Relaxed surfaces of CaVP2O7 (P-1)

Miller indices refer to the conventional cell with roughly a = 6.6 Å, b = 6.7 Å, c = 6.8 Å, alpha = 65.9°, beta = 86.7°, gamma = 82.5°. A slab's termination, or an adsorbate's site, needn't be the most stable one. Unless it was free, the lattice is the bulk crystal's, which may come from another functional.

A (001) slab (4 Ca, 28 O, 8 P and 4 V atoms), relaxed in r2SCAN+U:
44
Lattice="6.4926 0 0 0.8064 6.5404 0 0 0 25.4155" pbc="T T F"
O 6.208 2.576 7.389
O 4.954 4.855 7.607
O 2.92 2.531 7.657
O 1.785 0.242 8.029
P 5.99 3.862 8.121
V 2.893 4.616 8.071
Ca 5.89 0.468 8.245
O 0.771 4.688 8.42
P 2.637 1.386 8.575
O 3.875 0.859 9.303
O 5.432 3.331 9.564
O 1.714 2.058 9.743
O 3.254 4.496 10.161
P 4.604 4.042 10.733
O 6.404 0.655 10.767
P 1.101 1.572 11.104
O 5.44 5.222 11.191
V 4.292 0.787 11.388
Ca 1.474 5.009 11.602
O 2.137 0.702 11.845
O 0.727 2.821 11.843
O 4.427 2.946 11.781
O 4.485 0.763 13.572
O 3.002 5.058 13.636
O 6.702 5.183 13.575
Ca 5.955 2.996 13.817
V 2.331 0.676 14.03
O 1.989 2.781 14.225
P 6.328 6.432 14.313
O 0.219 0.809 14.649
P 2.825 3.962 14.685
O 4.175 3.507 15.257
O 5.716 5.947 15.675
O 1.996 4.672 15.853
O 2.748 0.605 16.115
P 3.985 0.077 16.843
O 6.656 3.316 16.996
Ca 0.733 0.996 17.174
V 4.535 3.388 17.347
P 1.438 4.142 17.296
O 4.837 1.222 17.39
O 2.474 3.149 17.81
O 4.509 5.473 17.76
O 1.221 5.428 18.028

A (101) slab (12 Ca, 84 O, 24 P and 12 V atoms), relaxed in r2SCAN+U:
132
Lattice="6.5899 0 0 -2.8081 17.6814 0 0 0 28.0402" pbc="T T F"
O 3.125 5.69 7.403
O -1.574 14.531 7.403
O 5.642 5.233 7.606
O 0.943 14.074 7.606
V 1.122 5.408 7.874
V 3.013 14.248 7.874
P 4.393 5.827 8.217
P -0.306 14.668 8.217
O 4.773 7.403 8.334
O 0.074 16.244 8.334
O 1.01 0.306 8.402
O 2.901 9.146 8.402
O 1.482 3.67 8.939
O 3.373 12.511 8.939
O 3.449 0.839 9.049
O -1.25 9.679 9.049
P 4.171 8.695 9.061
P -0.528 17.536 9.061
Ca 5.683 0.152 9.612
O 0.916 6.633 9.583
Ca 0.984 8.993 9.612
O 2.807 15.474 9.583
O 4.147 5.314 9.652
O -0.551 14.154 9.652
O 5.933 2.454 9.796
O 1.234 11.294 9.795
Ca 3.644 3.033 10.068
P 0.597 3.239 10.105
Ca -1.054 11.873 10.068
P 2.488 12.079 10.105
O 3.842 8.239 10.512
O -0.857 17.08 10.512
O 0.02 4.574 10.771
O 1.911 13.415 10.771
P 0.698 6.02 10.974
P 2.589 14.861 10.974
O 1.536 2.589 11.129
O 3.427 11.429 11.129
V 4.084 6.372 11.483
V -0.615 15.212 11.483
O 2.005 5.76 11.693
O 3.896 14.601 11.693
O 3.897 1.273 11.822
O -0.346 6.795 11.762
O -0.802 10.113 11.822
O 1.545 15.635 11.762
O 6.242 0.332 11.974
O 1.543 9.172 11.974
V 1.808 0.729 12.142
V 3.699 9.57 12.142
O 4.157 4.402 12.47
O -0.542 13.243 12.47
P 5.118 1.054 12.698
P 0.419 9.895 12.698
O 5.756 2.511 12.959
O 1.057 11.351 12.959
O 4.046 7.679 13.258
O -0.653 16.52 13.258
P 5.166 3.876 13.494
P 0.467 12.717 13.494
Ca 2.058 4.238 13.701
O -0.221 4.748 13.7
Ca 3.949 13.079 13.702
O 1.67 13.589 13.7
O 1.761 1.924 13.977
O 3.652 10.764 13.977
O 4.774 0.48 14.063
O 0.075 9.321 14.063
O 2.057 6.496 14.34
Ca -0.222 7.006 14.339
O 3.948 15.337 14.34
Ca 1.669 15.847 14.339
P 3.261 7.368 14.546
P -1.438 16.209 14.546
O 4.38 3.565 14.782
O -0.319 12.406 14.782
O 2.67 8.734 15.081
O -2.029 17.574 15.081
P 1.418 1.349 15.343
P 3.309 10.19 15.343
O 4.269 6.842 15.57
O -0.43 15.683 15.57
V 4.727 1.674 15.898
V 0.028 10.515 15.898
O 0.293 2.072 16.066
O 2.184 10.913 16.066
O 2.638 1.131 16.218
O 4.529 9.972 16.218
O 2.182 4.45 16.278
O -0.169 5.484 16.347
O 4.073 13.29 16.278
O 1.722 14.325 16.347
V 4.342 4.873 16.557
V -0.357 13.713 16.557
O 0.3 8.656 16.911
O 2.191 17.496 16.911
P 1.138 5.224 17.066
P 3.029 14.065 17.066
O 1.816 6.67 17.269
O 3.707 15.511 17.269
O 4.584 3.005 17.528
O -0.115 11.846 17.529
P 1.239 8.006 17.935
P 3.131 16.846 17.935
Ca 4.782 8.212 17.972
Ca 0.083 17.052 17.972
O 2.493 8.791 18.245
O -2.206 17.631 18.245
Ca 0.853 2.252 18.428
O 4.279 5.931 18.388
Ca 2.743 11.092 18.428
O -0.42 14.771 18.388
O 0.921 4.611 18.458
O 2.812 13.452 18.458
O 3.086 1.565 18.991
P 4.256 2.549 18.979
O -1.613 10.406 18.991
P -0.443 11.39 18.979
O 0.354 7.574 19.102
O 2.245 16.415 19.102
O 5.526 2.098 19.638
O 0.827 10.939 19.638
O 3.654 3.841 19.707
O -1.045 12.682 19.707
P 4.034 5.417 19.823
P -0.665 14.258 19.823
V 0.714 5.837 20.166
V 2.605 14.677 20.166
O 2.785 6.011 20.435
O -1.914 14.852 20.434
O 5.301 5.554 20.637
O 0.602 14.395 20.637

A (001) slab (8 Ca, 56 O, 16 P and 8 V atoms), relaxed in r2SCAN+U with the first 50 atoms held:
88
Lattice="6.4926 0 0 0.8064 6.5404 0 0 0 37.4866" pbc="T T F"
O 4.411 2.953 11.821
O 2.157 0.716 11.87
O 0.751 2.853 11.86
O 4.467 0.746 13.546
O 3.02 5.049 13.594
O 6.68 5.149 13.555
Ca 5.996 2.961 13.851
V 2.332 0.662 14.05
O 2.025 2.776 14.259
P 6.328 6.421 14.268
O 0.228 0.786 14.549
P 2.878 3.963 14.648
O 4.211 3.547 15.266
O 5.69 5.948 15.632
O 2.053 4.721 15.819
O 2.726 0.582 16.185
P 4.059 0.165 16.803
O 6.708 3.343 16.902
O 4.911 1.352 17.192
P 1.415 4.247 17.183
V 4.605 3.466 17.401
Ca 0.94 1.168 17.6
O 2.47 3.383 17.905
O 1.063 5.52 17.896
O 4.724 5.62 17.857
O 2.526 1.175 19.63
O 6.186 1.276 19.591
O 4.78 3.413 19.581
Ca 6.309 5.628 19.887
V 2.644 3.33 20.086
P 5.835 2.548 20.304
O 2.338 5.444 20.295
O 0.541 3.453 20.585
P 2.384 0.09 20.684
O 4.523 6.214 21.301
O 5.196 2.075 21.667
O 1.559 0.848 21.855
O 3.039 3.249 22.221
P 4.372 2.833 22.839
O 7.021 6.01 22.937
P 0.921 0.374 23.219
O 5.224 4.019 23.228
V 4.918 6.133 23.436
Ca 1.253 3.835 23.636
O 0.57 1.647 23.931
O 4.23 1.747 23.893
O 2.782 6.05 23.941
O 6.499 3.943 25.626
O 5.092 6.08 25.617
O 2.839 3.843 25.665
O 6.217 2.581 7.423
O 4.958 4.855 7.642
O 2.912 2.536 7.667
O 1.782 0.245 8.047
V 2.893 4.618 8.094
P 5.991 3.861 8.163
Ca 5.891 0.47 8.265
O 0.771 4.688 8.475
P 2.636 1.392 8.588
O 3.878 0.865 9.307
O 5.423 3.32 9.597
O 1.723 2.063 9.763
O 3.247 4.491 10.181
O 6.414 0.68 10.802
P 4.595 4.041 10.762
P 1.119 1.592 11.133
O 5.434 5.231 11.189
V 4.293 0.799 11.391
Ca 1.451 5.027 11.577
Ca 5.799 1.768 25.91
V 2.956 5.996 26.096
O 1.816 1.564 26.298
P 6.13 5.204 26.354
P 2.654 2.754 26.724
O 0.836 6.116 26.684
O 4.003 2.304 27.306
O 5.526 4.733 27.724
O 1.826 3.476 27.89
O 3.372 5.931 28.18
P 4.613 5.404 28.899
O 6.479 2.108 29.012
Ca 1.358 6.327 29.222
P 1.258 2.935 29.324
O 4.661 0.01 29.439
V 4.356 2.178 29.392
O 2.291 1.941 29.845
O 4.337 4.26 29.819
O 1.033 4.216 30.064
